Relaxed structures: amorphous Ti50Si22Nb15Ta13 oxide

A learned potential made each cell by melting and quenching, and DFT then relaxed it at 0 K.

A cell of the glass, with its volume free (Nb4O66Si7Ta4Ti16), relaxed in r2SCAN+rVV10:
97
Lattice="11.0873 0 0 0 11.0873 0 0 0 11.0873" pbc="T T T"
Si 1.509 2.92 0.043
O 2.843 9.484 0.096
O 5.216 7.474 0.344
O 0.868 7.647 0.443
O 7.779 7.875 0.405
O 0.325 10.265 0.391
Ti 4.571 9.277 0.582
O 9.253 0.683 0.662
O 4.855 3.115 0.873
O 9.876 6.24 1.003
O 6.757 5.449 1.148
O 8.406 3.504 1.214
O 5.4 10.672 1.441
O 2.175 2.978 1.526
O 3.698 5.415 1.551
Ti 8.393 7.108 1.946
Nb 5.038 6.565 2.104
Ti 8.908 1.502 2.195
Ti 3.669 3.651 2.242
Ti 0.197 7.382 2.192
O 4.241 8.432 2.313
O 7.037 1.977 2.556
O 9.683 8.172 2.591
Ti 5.743 0.686 2.78
O 10.474 2.193 2.769
Ta 7.352 4.17 2.76
O 0.725 5.776 2.894
O 6.692 7.573 2.967
O 1.482 8.409 3.029
O 8.437 5.589 3.143
O 4.272 1.78 3.22
O 5.578 4.729 3.231
O 8.862 0.119 3.38
O 1.773 1.623 3.793
Ti 3.038 8.7 3.807
O 3.043 4.055 3.94
O 3.957 6.723 3.913
O 3.297 10.537 3.856
O 6.227 10.634 4.049
Si 0.286 2.106 4.124
Si 3.179 1.018 4.218
O 8.132 3.4 4.419
Ti 6.655 8.872 4.366
Ti 0.386 5.31 4.587
O 0.156 3.535 4.85
O 10.745 9.315 4.886
O 10.221 6.484 5.01
O 8.283 8.917 5.01
O 10.854 0.943 5.114
Ta 9.529 10.696 5.106
Ta 3.521 5.336 5.209
O 2.926 8.523 5.64
O 3.581 1.367 5.749
O 1.815 5.781 5.701
O 5.618 8.538 5.761
O 6.06 2.297 5.967
Ti 9.983 7.981 6.031
O 8.501 1.113 6.147
Nb 7.888 2.824 6.146
O 4.099 3.907 6.483
O 4.595 6.335 6.54
Si 4.565 2.351 6.588
O 0.383 7.939 7.003
O 9.422 9.853 6.951
Nb 4.156 8.398 7.053
O 9.187 3.789 7.181
O 6.887 4.665 7.169
O 8.937 6.811 7.278
O 4.306 10.106 7.779
Ti 8.558 5.308 8.031
O 4.701 1.865 8.137
Ta 5.513 5.615 8.098
O 2.78 7.536 8.136
O 7.084 0.263 8.391
Si 1.192 7.697 8.358
O 5.461 7.529 8.475
Ti 8.663 10.4 8.474
Ti 5.392 0.032 8.896
O 0.49 6.428 9.092
O 8.086 8.845 9.123
O 4.486 4.617 9.229
O 1.01 9.006 9.309
O 10.013 0.133 9.38
O 7.07 5.964 9.399
O 9.302 4.92 9.812
O 6.707 3.336 10.005
Ti 6.757 7.966 10.007
O 2.769 2.763 10.122
Nb 4.678 2.8 10.138
O 5.666 9.567 10.104
O 4.954 0.956 10.395
Ti 10.836 5.742 10.594
Si 10.589 0.433 10.853
O 0.462 1.728 10.887
Ti 7.69 4.498 10.857
Si 1.29 9.106 10.892
O 0.749 4.336 10.958

A cell of the glass, with its volume free (Nb6O71Si7Ta4Ti16), relaxed in r2SCAN+rVV10:
104
Lattice="11.1994 0 0 0 11.1994 0 0 0 11.1994" pbc="T T T"
O 2.962 0.932 0.038
Ti 6.175 11.03 0.207
O 7.65 0.795 0.26
O 6.789 9.373 0.542
O 10.216 1.222 0.808
O 9.302 5.106 0.939
Ti 10.39 6.549 1.04
O 0.443 10.262 1.01
O 4.081 3.368 1.087
O 9.48 8.18 1.105
O 0.917 5.823 1.243
O 5.105 0.513 1.527
O 7.102 6.702 1.511
O 3.638 7.611 1.474
Ti 8.62 1.435 1.648
Ta 7.555 4.805 1.616
Ti 7.784 8.344 1.636
Ta 3.551 1.597 1.716
O 7.59 2.918 1.828
O 1.636 2.258 1.934
Si 4.341 4.088 2.533
O 5.794 4.732 2.702
Si 1.545 5.491 2.685
O 3.189 5.239 2.778
Ti 0.656 10.126 2.819
O 8.492 0.179 2.979
O 10.216 6.652 3
O 2.832 0.45 3.15
O 9.874 2.663 3.073
Ti 3.205 7.7 3.289
O 2.259 9.287 3.322
Ta 0.548 2.408 3.407
O 4.236 2.725 3.442
O 0.808 4.299 3.447
O 7.457 8.838 3.409
O 4.79 9.048 3.403
O 1.501 6.901 3.526
O 0.104 0.422 3.616
O 8.202 4.818 3.634
O 10.438 9.283 3.666
O 5.969 6.815 4.171
Si 6.114 8.42 4.194
Ti 3.784 10.511 4.166
O 5.284 0.341 4.335
Ti 9.292 10.752 4.463
Ti 8.8 3.19 4.555
Nb 10.714 7.351 4.626
Ti 6.584 5.186 4.7
O 7.014 2.92 4.837
O 3.555 7.515 5.095
O 9.407 1.32 5.238
Ti 5.431 1.923 5.18
O 1.095 2.331 5.235
O 5.085 4.409 5.596
O 0.142 5.813 5.592
O 9.195 7.48 5.619
O 7.996 10.321 5.599
O 0.73 8.704 5.67
O 5.854 8.905 5.737
O 3.08 10.174 5.858
O 3.763 1.917 6.021
O 9.765 3.561 6.044
O 7.375 5.707 6.196
O 6.134 1.007 6.644
O 10.516 10.636 6.615
Ti 4.081 8.162 6.681
Nb 10.576 1.62 6.788
Ti 6.587 10.49 6.801
Nb 2.322 2.602 6.89
O 2.883 4.429 6.88
Nb 1.394 9.871 6.888
Si 4.43 4.938 6.981
Ti 10.995 4.906 7.092
O 1.253 0.762 7.232
O 4.581 6.524 7.344
Ti 8.412 6.785 7.328
O 0.428 3.185 7.596
O 2.485 8.345 7.635
O 9.523 5.547 7.916
O 5.085 9.481 7.89
O 9.125 8.376 8.049
O 9.599 1.163 8.203
O 0.917 5.995 8.161
O 5.203 4.297 8.303
O 7.664 10.498 8.256
Ta 9.522 10.18 8.356
O 0.344 9.288 8.53
O 2.847 2.382 8.688
O 7.138 6.591 8.799
O 2.925 10.607 8.822
Nb 0.9 7.503 9.195
Si 4.419 10.089 9.236
Ti 2.268 0.939 9.606
Nb 5.96 5.469 9.598
O 5.327 0.099 9.795
O 0.548 0.691 9.995
O 9.755 10.352 10.242
O 10.821 7.063 10.391
O 2.311 7.486 10.391
O 4.685 6.46 10.511
O 4.329 9.064 10.495
O 6.789 4.574 10.981
Si 10.825 0.011 11.136
Si 3.759 7.67 11.086

A cell of the glass, with its volume free (Nb4O66Si7Ta4Ti16), relaxed in r2SCAN+rVV10:
97
Lattice="10.798 0 0 0 10.798 0 0 0 10.798" pbc="T T T"
Ti 7.215 10.229 0.125
O 0.23 8.631 0.159
O 7.047 3.052 0.329
O 10.461 4.83 0.331
Ti 0.206 6.816 0.362
O 0.956 2.441 0.548
O 8.051 8.579 0.456
O 5.724 0.571 0.681
O 4.178 6.43 0.915
Nb 9.922 1.405 0.967
O 1.716 6.383 1.133
O 8.395 0.318 1.206
Ti 2.028 1.286 1.562
O 6.703 6.816 1.635
O 3.264 10.483 1.58
O 0.504 0.275 1.651
Ta 5.852 2.3 1.682
O 9.516 6.729 1.653
Si 8.156 7.624 1.746
O 9.572 2.711 2.15
Ti 9.698 4.651 2.183
O 3.991 2.16 2.28
O 5.594 4.099 2.344
O 2.856 4.511 2.334
O 8.054 4.818 2.649
O 2.708 8.127 2.62
Ti 3.067 6.312 2.785
Si 3.237 9.586 2.931
O 6.785 1.734 3.125
Ti 6.318 5.539 3.085
O 1.74 2.24 3.155
Si 3.065 3.203 3.22
O 8.097 8.305 3.203
O 4.707 6.334 3.554
O 10.647 4.472 3.701
O 4.691 9.493 3.693
O 2.311 10.343 4.058
O 2.059 6.048 4.353
O 3.605 3.567 4.705
Si 7.586 8.733 4.667
O 7.369 10.322 4.694
O 9.015 1.804 4.759
O 7.127 5.738 4.804
Ti 10.31 3.088 4.883
Nb 7.177 1.382 5.025
O 6.213 8.015 5.145
O 0.822 8.272 5.11
Si 4.8 8.771 5.156
O 5.124 1.382 5.323
O 3.361 8.109 5.547
O 6.967 3.209 5.61
Ti 1.897 9.736 5.7
O 8.692 8.37 5.774
O 0.809 2.441 5.918
Ti 1.937 6.796 5.898
O 9.38 4.21 6.11
O 0.174 10.355 6.304
Ti 3.825 4.178 6.401
Ta 7.17 4.864 6.4
O 4.912 9.782 6.436
O 0.006 6.472 6.61
Ta 10.334 8.488 6.648
O 2.603 0.4 6.79
Nb 4.516 0.74 6.939
O 5.354 5.08 6.865
O 2.598 5.351 6.908
O 6.955 1.027 7.032
Si 9.858 5.301 7.249
Ti 0.655 1.263 7.394
O 1.595 8.487 7.422
O 9.648 1.563 7.546
O 3.876 2.697 7.543
O 8.373 5.921 7.535
Ti 8.065 1.617 8.353
O 7.253 3.399 8.501
O 10.542 4.553 8.469
O 10.032 8.547 8.453
O 1.446 2.429 8.634
O 4.727 0.457 8.868
O 0.709 10.793 8.945
O 4.232 6.711 9.289
Nb 1.089 9.059 9.298
O 7.767 0.147 9.409
Ti 3.242 2.757 9.386
O 1.277 6.8 9.54
Ti 0.256 3.519 9.897
O 4.89 3.485 9.904
Si 6.47 3.909 9.854
O 2.902 9.292 9.927
O 9.616 2.28 10.039
O 2.353 4.302 9.985
O 6.613 5.531 10.02
Ti 2.778 6.054 10.282
Ti 4.144 10.511 10.448
O 3.131 1.386 10.62
Ta 5.535 7.028 10.617
O 5.556 8.974 10.579

A cell of the glass, with its volume free (Nb5O71Si7Ta5Ti16), relaxed in r2SCAN+rVV10:
104
Lattice="11.202 0 0 0 11.202 0 0 0 11.202" pbc="T T T"
O 5.52 3.196 0.097
O 10.102 1.416 0.179
O 10.34 9.591 0.331
Ti 0.621 8.416 0.417
O 10.71 6.944 0.612
Si 4.162 10.718 0.574
Si 6.088 8.649 0.689
O 2.279 7.346 0.821
O 4.795 7.591 0.852
O 5.648 10.175 0.976
Ti 10.952 3.236 1.144
Ti 10.943 11.055 1.289
O 3.242 2.566 1.422
O 1.118 1.362 1.482
Nb 8.975 7.265 1.554
O 7.324 8.23 1.625
O 1.184 9.717 1.685
Ti 4.976 3.431 1.885
O 4.322 5.054 1.893
O 3.329 11.146 1.913
O 9.371 3.137 2.088
O 8.426 5.61 2.111
O 0.848 4.268 2.194
O 6.723 3.598 2.59
Ti 3.786 6.737 2.593
Si 8.243 4.08 2.726
O 10.239 10.853 2.831
O 9.785 8.133 2.962
O 3.506 8.591 3.001
Nb 2.287 1.85 3.072
Ti 2.365 9.875 3.142
O 4.49 2.243 3.461
O 2.368 6.086 3.509
O 0.377 1.97 3.645
Si 1.469 4.745 3.615
O 5.181 6.75 3.77
O 2.417 3.492 4.111
O 2.363 0.351 4.207
O 8.69 4.34 4.27
Ti 10.104 9.413 4.337
O 0.945 9.327 4.372
O 9.01 1.579 4.532
O 0.241 5.005 4.635
Si 10.622 1.471 4.833
O 8.461 10.161 4.798
O 5.818 10.966 5.023
Ti 4.71 2.805 5.182
Ta 7.571 0.521 5.303
O 4.846 4.552 5.325
O 10.997 0.041 5.498
Nb 9.979 4.255 5.586
Ta 5.514 6.4 5.589
O 6.421 2.285 5.747
O 10.033 8.267 5.704
O 3.15 9.669 5.698
O 7.254 5.95 5.881
Ti 1.452 10.307 5.945
O 10.876 2.644 5.976
O 5.594 8.261 6.125
Ti 4.877 9.902 6.17
O 3.681 1.868 6.416
O 9.917 5.765 6.719
O 8.516 3.566 6.859
O 7.857 0.714 7.098
O 4.279 6.256 7.13
O 1.49 6.917 7.098
Ti 10.912 7.471 7.12
O 0.589 9.293 7.251
O 2.158 4.332 7.469
Ti 7.141 2.53 7.56
Ti 8.062 5.447 7.573
O 1.997 0.046 7.75
O 4.76 10.809 7.761
Ti 3.874 1.175 8.041
O 6.574 4.344 8.117
Nb 2.775 6.098 8.138
O 7.409 6.981 8.323
O 5.338 2.35 8.539
O 10.962 2.741 8.684
O 10.341 7.394 8.778
O 10.213 11.13 8.838
O 9.095 5.003 9.045
Nb 0.799 10.375 8.955
Ta 1.4 3.632 9.058
O 2.662 2.129 9.211
O 8.039 2.148 9.253
O 3.566 4.596 9.516
O 0.905 5.452 9.467
Ta 9.755 1.596 9.562
O 3.429 7.239 9.575
Ta 5.332 4.071 9.681
Si 7.116 6.98 9.897
O 1.155 8.772 9.905
Ti 10.242 5.901 10.046
O 6.117 5.735 10.252
O 6.463 8.407 10.334
O 1.267 0.233 10.435
O 4.064 0.755 10.749
O 8.499 6.859 10.78
O 1.307 3.16 10.953
Si 3.456 7.87 11.045
O 3.489 9.484 10.95
Ti 2.415 1.642 11.16
O 10.288 4.368 11.172

A cell of the glass, with its volume free (Nb5O66Si7Ta3Ti16), relaxed in r2SCAN+rVV10:
97
Lattice="10.705 0 0 0 10.705 0 0 0 10.705" pbc="T T T"
Ti 10.514 2.883 0.153
O 1.392 3.964 0.279
O 9.901 9.05 0.342
Ti 0.558 10.566 0.456
O 8.557 6.276 0.626
O 0.531 6.625 0.578
O 9.756 1.242 0.747
O 1.47 1.565 0.666
Si 5.179 3.887 0.681
O 6.196 5.14 0.71
O 2.042 9.521 0.673
Nb 2.108 5.768 0.846
Ta 5.098 0.667 1.039
O 6.815 0.014 1.278
O 3.682 4.124 1.301
O 5.85 2.534 1.391
O 6.216 7.367 1.694
Ti 10.045 7.539 1.742
O 4.558 9.636 1.709
O 3.175 7.06 1.777
Nb 2.112 2.898 1.949
O 3.572 1.403 2.007
O 10.601 3.168 2.09
Ti 2.885 8.831 2.067
Ti 6.881 9.047 2.147
Ti 7.509 5.833 2.237
O 8.547 8.385 2.434
O 0.016 10.422 2.401
O 7.856 4.044 2.612
O 1.57 4.832 2.64
O 0.842 8.114 2.732
Nb 9.87 1.442 2.827
O 9.622 6.042 3.011
O 8.063 1.418 3.085
O 1.403 1.647 3.35
Ti 6.774 2.84 3.349
O 5.469 4.16 3.512
O 2.499 9.922 3.611
Ti 10.691 4.621 3.65
O 3.075 3.141 3.847
O 6.466 9.43 3.839
Ti 3.126 1.048 3.915
O 7.23 6.397 3.919
O 5.186 1.391 4.02
Ta 0.486 9.448 4.195
O 9.965 2.903 4.414
Si 4.176 4.133 4.484
O 10.08 0.346 4.569
O 3.774 5.663 4.849
O 9.96 8.214 4.799
Ti 8.527 7.033 5.059
O 0.642 5.138 5.176
O 7.116 2.891 5.33
O 4.979 7.986 5.391
Si 6.243 9.015 5.392
O 3.41 0.837 5.715
Ti 5.12 1.266 5.854
Ti 10.18 1.743 5.883
O 4.593 3.395 5.901
Si 4.628 6.518 5.939
O 1.264 9.5 5.941
O 7.516 8.234 5.999
O 9.037 5.726 6.144
O 5.929 10.38 6.211
O 5.955 5.604 6.343
O 1.092 2.131 6.579
Nb 6.425 3.834 6.772
Ti 0.099 5.604 6.954
O 10.089 0 7.08
O 9.08 2.229 7.208
O 0.683 7.249 7.162
O 3.782 6.711 7.29
O 5.533 2.142 7.695
O 1.374 4.467 7.724
Nb 0.513 9.098 7.702
Si 1.491 2.893 7.97
O 7.441 4.037 8.29
Ti 9.641 0.996 8.515
O 2.946 2.374 8.475
O 9.534 8.483 8.551
O 2.159 8.858 8.607
O 9.833 5.556 8.67
Ti 3.31 7.47 8.83
Si 4.476 2.24 8.951
O 0.294 2.433 9.039
O 6.914 6.371 9.095
O 0.385 10.562 9.298
O 8.394 0.016 9.361
Ta 8.363 5.2 9.627
O 4.934 3.53 9.807
O 4.728 8.029 9.786
Si 8.791 9.192 9.819
O 4.663 0.93 9.931
O 2.841 6.047 9.852
O 7.396 8.632 10.441
O 8.899 3.599 10.537
Ti 6.2 7.238 10.472

A cell of the glass, with its volume free (Nb5O71Si7Ta5Ti16), relaxed in r2SCAN+rVV10:
104
Lattice="11.203 0 0 0 11.203 0 0 0 11.203" pbc="T T T"
O 9.937 7.374 0.156
O 3.82 8.663 0.269
O 10.86 2.968 0.37
O 6.275 9.431 0.388
O 8.557 10.582 0.367
Nb 8.439 6.144 0.5
Ti 1.487 3.54 0.568
O 1.132 5.339 0.615
O 7.861 4.332 0.707
Si 7.371 2.797 0.778
O 3.664 6.01 0.877
O 10.942 0.219 1.005
Ta 0.273 6.942 1.162
Si 7.33 10.192 1.331
O 8.591 1.889 1.35
O 3.127 3.43 1.404
Ti 4.555 4.474 1.375
O 7.383 6.96 1.668
O 9.923 5.579 1.764
O 6.546 0.244 1.949
O 6.109 2.765 1.879
Nb 10.257 2.203 2.188
O 0.366 8.696 2.152
O 0.779 3.285 2.501
O 7.757 9.316 2.629
Ti 0.428 10.597 2.655
O 2.033 0.153 2.833
Si 5.995 1.428 2.862
O 5.144 5.211 2.96
O 0.834 6.388 3.07
O 4.467 1.164 3.245
O 9.38 3.441 3.277
O 10.556 0.785 3.364
Ti 9.276 5.285 3.529
O 9.583 7.391 3.547
Nb 7.51 7.758 3.735
Si 3.165 0.541 3.97
Ti 0.965 4.406 3.953
O 6.973 1.651 4.131
O 7.684 5.821 4.119
Ti 0.039 7.784 4.06
O 2.661 4.838 4.174
Ta 4.087 6.113 4.24
O 5.604 7.677 4.165
O 3.127 7.71 4.386
O 0.264 9.671 4.374
O 3.466 10.346 4.723
O 10.593 5.241 4.818
O 2.679 1.574 5.085
Ti 4.467 8.955 5.215
O 0.523 3.19 5.293
O 7.985 8.509 5.319
O 5.975 9.969 5.532
Ti 7.282 2.246 5.814
O 4.499 5.717 5.981
O 11.101 7.675 5.96
O 8.821 3.246 6.089
O 5.866 3.289 6.132
O 0.366 0.601 6.153
Ti 0.038 10.11 6.234
Ti 10.447 3.922 6.439
Ti 1.677 1.895 6.581
Nb 7.604 10.042 6.57
O 9.477 10.157 6.641
O 7.348 0.735 6.823
O 2.501 3.535 6.978
O 4.349 8.248 6.954
Ti 5.502 4.762 7.173
O 0.759 5.443 7.207
O 9.506 5.744 7.183
Si 10.878 6.69 7.24
O 6.603 6.296 7.557
O 1.049 9.495 7.632
O 11.1 2.812 7.77
O 2.266 1.013 8.063
O 7.256 9.005 8.057
Nb 5.574 8.019 8.327
O 6.891 3.939 8.403
Ta 2.258 4.772 8.355
O 4.286 4.512 8.496
Ti 8.122 5.343 8.482
O 10.938 7.454 8.639
O 2.547 6.526 9.041
O 4.417 1.896 9.27
O 5.012 9.586 9.284
O 9.381 4.158 9.395
Ta 0.757 8.955 9.424
Ti 10.584 2.882 9.613
Ti 5.65 3.111 9.629
O 1.313 3.897 9.715
O 5.001 7.014 9.746
Ta 2.951 0.75 9.852
O 9.854 1.216 9.933
O 7.875 6.409 9.876
O 2.118 10.189 9.902
O 10.519 9.919 10.042
O 6.911 2.172 10.576
Ti 3.348 7.097 10.726
O 1.913 1.785 10.92
Si 4.851 9.775 10.911
Si 9.928 11.148 10.946
O 5.335 4.254 10.958
O 1.383 7.792 10.96
O 4.272 0.049 11.136
